Relaxed point defects in BeMg3Te4 (I-42m)

Each is one defect in a periodic cell, named by the atoms that it adds and removes. Nearby atoms may have rearranged, and its site needn't be the most stable one. Unless it was free, the lattice is the bulk crystal's, which may come from another functional.

Li in place of one Mg atom (Be6LiMg17Te24, charge +1), loosely relaxed in r2SCAN:
48
Lattice="3.1396 -9.4188 -6.2258 3.1396 9.4188 -6.2258 9.4188 -3.1396 6.2258" pbc="T T T"
Mg 6.264 -3.207 -9.326
Mg 9.452 -0.078 -9.186
Te 5.404 1.412 -8.563
Te 8.056 -1.896 -7.657
Te 4.511 -4.563 -7.62
Mg 6.424 -5.997 -6.27
Mg 6.462 -0.07 -6.334
Be 9.485 -3.232 -6.184
Te 14.174 -4.896 -4.922
Te 10.88 -1.714 -4.814
Te 4.6 -1.569 -4.832
Te 7.975 1.715 -4.803
Te 4.581 4.514 -4.795
Te 8.028 -4.507 -4.639
Te 4.183 -8.293 -4.432
Li 3.447 -5.756 -3.375
Mg 12.64 -3.253 -3.346
Mg 9.374 -0.062 -3.175
Mg 6.231 -3.034 -3.063
Mg 3.144 0.034 -3.087
Mg 6.23 3.036 -3.09
Mg 9.375 6.26 -3.082
Mg 9.46 -6.251 -3.018
Te 11.175 1.347 -1.562
Te 11.183 -4.688 -1.466
Te 7.685 4.743 -1.458
Te 11.059 -11.177 -1.356
Te 7.694 -7.67 -1.412
Te 4.889 -4.773 -1.411
Te 1.448 -1.39 -1.397
Te 7.667 -1.338 -1.408
Te 4.751 1.452 -1.314
Mg 9.304 2.914 -0.128
Mg 9.434 -9.339 0.045
Be 6.278 -6.208 0.016
Be 12.521 -6.151 0.006
Mg 3.151 -3.144 -0.019
Mg 9.348 -3.104 -0.032
Be 12.383 6.094 0.023
Be 6.229 0.005 0.099
Be 12.144 0.364 0.36
Te 11.128 -7.585 1.392
Te 7.716 -4.81 1.478
Te 4.792 -1.431 1.493
Te 11.062 -1.424 1.487
Te 7.666 1.393 1.537
Mg 9.476 -6.215 3.102
Mg 9.344 -0.055 3.224

Li in place of one Mg atom (Be16LiMg47Te64, charge -1), relaxed in r2SCAN:
128
Lattice="0 -12.5585 -12.4515 -12.5585 0 -12.4515 12.5585 0 -12.4515" pbc="T T T"
Be 0 -12.557 -37.326
Mg -3.111 -12.523 -34.193
Mg -0.032 -9.447 -34.191
Te -1.708 -10.85 -32.535
Be 3.135 -9.422 -31.091
Mg 0.001 -6.29 -31.132
Te 1.707 -10.851 -29.724
Te -4.572 -10.846 -29.685
Te -1.711 -7.983 -29.685
Mg 3.11 -12.523 -28.063
Mg 0.036 -9.446 -28.064
Mg 9.419 -12.555 -28.007
Mg -6.276 -9.426 -28.02
Mg 6.276 -9.42 -28.009
Mg -3.132 -6.28 -28.02
Mg 3.14 -6.282 -28.008
Mg 0.004 -3.138 -28.007
Te -1.426 -11.13 -26.371
Te 4.848 -11.141 -26.355
Te 1.418 -7.709 -26.354
Te -7.711 -11.126 -26.342
Te -4.851 -7.706 -26.35
Te -1.431 -4.845 -26.342
Be 6.278 -12.555 -24.898
Mg -9.428 -9.428 -24.888
Mg -3.129 -9.428 -24.927
Mg 3.139 -9.419 -24.929
Mg 9.42 -9.42 -24.883
Be -6.279 -6.278 -24.899
Be 0.003 -6.279 -24.898
Be 6.279 -6.28 -24.898
Mg -3.13 -3.128 -24.887
Mg 3.139 -3.138 -24.885
Te -4.842 -11.122 -23.464
Te 1.433 -11.126 -23.468
Te 7.712 -11.136 -23.45
Te -7.71 -7.71 -23.456
Te -1.436 -7.715 -23.464
Te 4.842 -7.717 -23.465
Te -4.847 -4.847 -23.455
Te 1.422 -4.845 -23.451
Te -11.127 -11.126 -23.436
Te -1.431 -1.43 -23.436
Mg 3.141 -12.555 -21.797
Mg -6.281 -9.425 -21.785
Mg 0.003 -9.419 -21.798
Mg 6.283 -9.418 -21.794
Mg -3.131 -6.275 -21.784
Mg 3.141 -6.275 -21.794
Mg 0.034 -3.112 -21.743
Mg 3.112 -0.033 -21.743
Te -7.99 -10.841 -20.121
Te -1.709 -10.849 -20.126
Te 4.569 -10.85 -20.124
Te -10.842 -7.986 -20.12
Te -4.565 -7.991 -20.124
Te 1.708 -7.99 -20.125
Te 7.976 -7.974 -20.128
Te -7.992 -4.564 -20.123
Te -1.716 -4.568 -20.12
Te 4.582 -4.582 -20.127
Te -4.568 -1.714 -20.12
Te 1.708 -1.707 -20.086
Be -3.139 -9.42 -18.671
Be 3.139 -9.419 -18.676
Be 9.426 -9.424 -18.706
Mg -6.28 -6.279 -18.678
Mg -0.001 -6.266 -18.681
Mg 6.279 -6.278 -18.684
Be -9.419 -3.137 -18.67
Be 3.131 -3.132 -18.707
Mg -6.264 0.001 -18.68
Li -0.002 -0.002 -18.676
Mg 6.263 0.001 -18.681
Be -3.135 -3.134 -18.637
Te -1.707 -1.709 -17.268
Te -4.572 -10.853 -17.23
Te 1.706 -10.852 -17.228
Te -7.97 -7.97 -17.223
Te -1.707 -7.987 -17.229
Te 4.57 -7.989 -17.23
Te -10.851 -4.57 -17.228
Te -4.588 -4.589 -17.224
Te 1.711 -4.574 -17.234
Te 7.989 -4.568 -17.231
Te -7.986 -1.704 -17.229
Te 4.571 -1.711 -17.234
Mg -0.003 -9.419 -15.556
Mg -3.141 -6.277 -15.557
Mg 3.132 -6.276 -15.568
Mg -6.275 -3.14 -15.558
Mg -0.035 -3.114 -15.609
Mg 6.276 -3.131 -15.569
Mg -9.418 -0.002 -15.556
Mg -3.111 -0.034 -15.61
Te -1.429 -11.129 -13.885
Te -4.846 -7.714 -13.888
Te 1.431 -7.711 -13.891
Te -1.419 -4.85 -13.902
Te -7.712 -4.846 -13.889
Te 4.851 -4.85 -13.899
Te -11.129 -1.428 -13.884
Te -4.849 -1.418 -13.902
Te 1.426 -1.427 -13.919
Te 7.711 -1.431 -13.891
Mg -3.14 -3.139 -12.476
Mg 3.129 -3.128 -12.475
Be 0 0 -12.471
Be -0.003 -6.28 -12.445
Be -6.279 -0.003 -12.446
Te -1.421 -7.715 -10.998
Te -4.843 -4.843 -11.013
Te 1.436 -4.842 -11.012
Te -7.712 -1.422 -10.999
Te -1.433 -1.433 -11.017
Te 4.843 -1.436 -11.012
Mg -3.139 -6.283 -9.343
Mg 3.134 -6.28 -9.333
Mg -6.283 -3.141 -9.342
Mg -0.003 -3.139 -9.346
Mg 6.283 -3.131 -9.332
Mg -3.14 -0.003 -9.346
Te -1.708 -4.567 -7.674
Te -4.569 -1.707 -7.673
Te 1.71 -1.708 -7.675
Be -3.139 -3.138 -6.225
Mg 0 0.001 -6.229
Te -1.706 -1.705 -4.776
